Relaxed structures: BeZn3Te4

In BeZn3Te4, one Zn atom in 12 was replaced by Ga or Cd. All runs used one cell of 32 atoms, in which the atoms and the lattice relaxed.

Ga substituting for Zn in BeZn3Te4 (P-43m), 1 in 12, relaxed in r2SCAN:
{"group": "I-42m", "cell": {"a": 12.075, "c": 12.008}, "sites": [["Be", "8i", 0.2477, 0.2477, 0.0004], ["Ga", "2b", 0, 0, 0.5], ["Te", "8i", 0.1292, 0.1292, 0.1204], ["Te", "8i", 0.1366, 0.1366, 0.6243], ["Te", "16j", 0.1301, 0.3698, 0.3812], ["Zn", "2a", 0, 0, 0], ["Zn", "4c", 0, 0.5, 0], ["Zn", "16j", 0.0006, 0.2518, 0.2491]]}

Ga substituting for Zn in BeZn3Te4 (P-43m), 1 in 12, relaxed in PBEsol:
{"group": "I-42m", "cell": {"a": 11.976, "c": 11.907}, "sites": [["Be", "8i", 0.2477, 0.2477, 0], ["Ga", "2b", 0, 0, 0.5], ["Te", "8i", 0.1295, 0.1295, 0.12], ["Te", "8i", 0.1367, 0.1367, 0.6241], ["Te", "16j", 0.1304, 0.3696, 0.8814], ["Zn", "2a", 0, 0, 0], ["Zn", "4c", 0, 0.5, 0], ["Zn", "16j", 0.0009, 0.2517, 0.2491]]}

Cd substituting for Zn in BeZn3Te4 (P-43m), 1 in 12, relaxed in r2SCAN:
{"group": "I-42m", "cell": {"a": 12.067, "c": 12.035}, "sites": [["Be", "8i", 0.2476, 0.2476, 0.0009], ["Cd", "2b", 0, 0, 0.5], ["Te", "8i", 0.1289, 0.1289, 0.1205], ["Te", "8i", 0.1373, 0.1373, 0.6255], ["Te", "16j", 0.1297, 0.3695, 0.3815], ["Zn", "2a", 0, 0, 0], ["Zn", "4c", 0, 0.5, 0], ["Zn", "16j", 0.0001, 0.2521, 0.2487]]}

Cd substituting for Zn in BeZn3Te4 (P-43m), 1 in 12, relaxed in PBEsol:
{"group": "I-42m", "cell": {"a": 11.965, "c": 11.934}, "sites": [["Be", "8i", 0.2476, 0.2476, 0.0006], ["Cd", "2b", 0, 0, 0.5], ["Te", "8i", 0.1292, 0.1292, 0.1202], ["Te", "8i", 0.1374, 0.1374, 0.6251], ["Te", "16j", 0.13, 0.3693, 0.3817], ["Zn", "2a", 0, 0, 0], ["Zn", "4c", 0, 0.5, 0], ["Zn", "16j", 0.0002, 0.2521, 0.2488]]}
